Relaxed structures: ZrO

In ZrO, one Zr atom in 18 (6-fold site) was replaced by Mg or Lu. All runs used one cell of 36 atoms, in which the atoms and the lattice relaxed.

Mg substituting for Zr (6-fold site) in ZrO (P-62m), 1 in 18, relaxed in r2SCAN:
{"group": "R3", "cell": {"a": 9.18, "c": 18.9}, "sites": [["Mg", "3a", 0, 0, 0.2498], ["O", "9b", 0.0613, 0.1962, 0.3308], ["O", "9b", 0.0615, 0.1964, 0.1691], ["O", "9b", 0.0637, 0.1983, 0.4993], ["O", "9b", 0.0642, 0.1986, 0.0004], ["O", "9b", 0.0644, 0.1988, 0.6671], ["O", "9b", 0.0647, 0.1988, 0.8333], ["Zr", "3a", 0, 0, 0.0857], ["Zr", "3a", 0, 0, 0.414], ["Zr", "3a", 0, 0, 0.583], ["Zr", "3a", 0, 0, 0.7503], ["Zr", "3a", 0, 0, 0.9171], ["Zr", "9b", 0.0002, 0.6688, 0.3331], ["Zr", "9b", 0.0003, 0.3319, 0.5833], ["Zr", "9b", 0.0003, 0.333, 0.0833], ["Zr", "9b", 0.0007, 0.6657, 0.8335]]}

Mg substituting for Zr (6-fold site) in ZrO (P-62m), 1 in 18, relaxed in PBEsol:
{"group": "R3", "cell": {"a": 9.127, "c": 18.717}, "sites": [["Mg", "3a", 0, 0, 0.5831], ["O", "9b", 0.0613, 0.1965, 0.5017], ["O", "9b", 0.0614, 0.1964, 0.6647], ["O", "9b", 0.0635, 0.1982, 0.8327], ["O", "9b", 0.0639, 0.1985, 0.0005], ["O", "9b", 0.0641, 0.1984, 0.3336], ["O", "9b", 0.0645, 0.1987, 0.1668], ["Zr", "3a", 0, 0, 0.0838], ["Zr", "3a", 0, 0, 0.2504], ["Zr", "3a", 0, 0, 0.4186], ["Zr", "3a", 0, 0, 0.7476], ["Zr", "3a", 0, 0, 0.9164], ["Zr", "9b", 0.0001, 0.3338, 0.0833], ["Zr", "9b", 0.0001, 0.3323, 0.9167], ["Zr", "9b", 0.0002, 0.6685, 0.6664], ["Zr", "9b", 0.0008, 0.6658, 0.1669]]}

Lu substituting for Zr (6-fold site) in ZrO (P-62m), 1 in 18, relaxed in r2SCAN:
{"group": "R3", "cell": {"a": 9.204, "c": 19.022}, "sites": [["Lu", "3a", 0, 0, 0.2498], ["O", "9b", 0.0636, 0.1981, 0.0002], ["O", "9b", 0.0637, 0.198, 0.8334], ["O", "9b", 0.0637, 0.2007, 0.1658], ["O", "9b", 0.0638, 0.2006, 0.334], ["O", "9b", 0.0641, 0.1983, 0.667], ["O", "9b", 0.0641, 0.1983, 0.4995], ["Zr", "3a", 0, 0, 0.0836], ["Zr", "3a", 0, 0, 0.4161], ["Zr", "3a", 0, 0, 0.5833], ["Zr", "3a", 0, 0, 0.7502], ["Zr", "3a", 0, 0, 0.9168], ["Zr", "9b", 0.0003, 0.6669, 0.9999], ["Zr", "9b", 0.0003, 0.6668, 0.5002], ["Zr", "9b", 0.0004, 0.3335, "5/12"], ["Zr", "9b", 0.0019, 0.3336, 0.5833]]}

Lu substituting for Zr (6-fold site) in ZrO (P-62m), 1 in 18, relaxed in PBEsol:
{"group": "R3", "cell": {"a": 9.146, "c": 18.842}, "sites": [["Lu", "3a", 0, 0, 0.5833], ["O", "9b", 0.0631, 0.2005, 0.4989], ["O", "9b", 0.0633, 0.1981, 0.3335], ["O", "9b", 0.0633, 0.1979, 0.1669], ["O", "9b", 0.0634, 0.1979, 0.0003], ["O", "9b", 0.0636, 0.2007, 0.6676], ["O", "9b", 0.0639, 0.1982, 0.8329], ["Zr", "3a", 0, 0, 0.0836], ["Zr", "3a", 0, 0, 0.2502], ["Zr", "3a", 0, 0, 0.4168], ["Zr", "3a", 0, 0, 0.7496], ["Zr", "3a", 0, 0, 0.9165], ["Zr", "9b", 0.0002, 0.6668, 0.9999], ["Zr", "9b", 0.0002, 0.6667, 0.1668], ["Zr", "9b", 0.0006, 0.3337, 0.75], ["Zr", "9b", 0.0015, 0.3334, 0.9167]]}
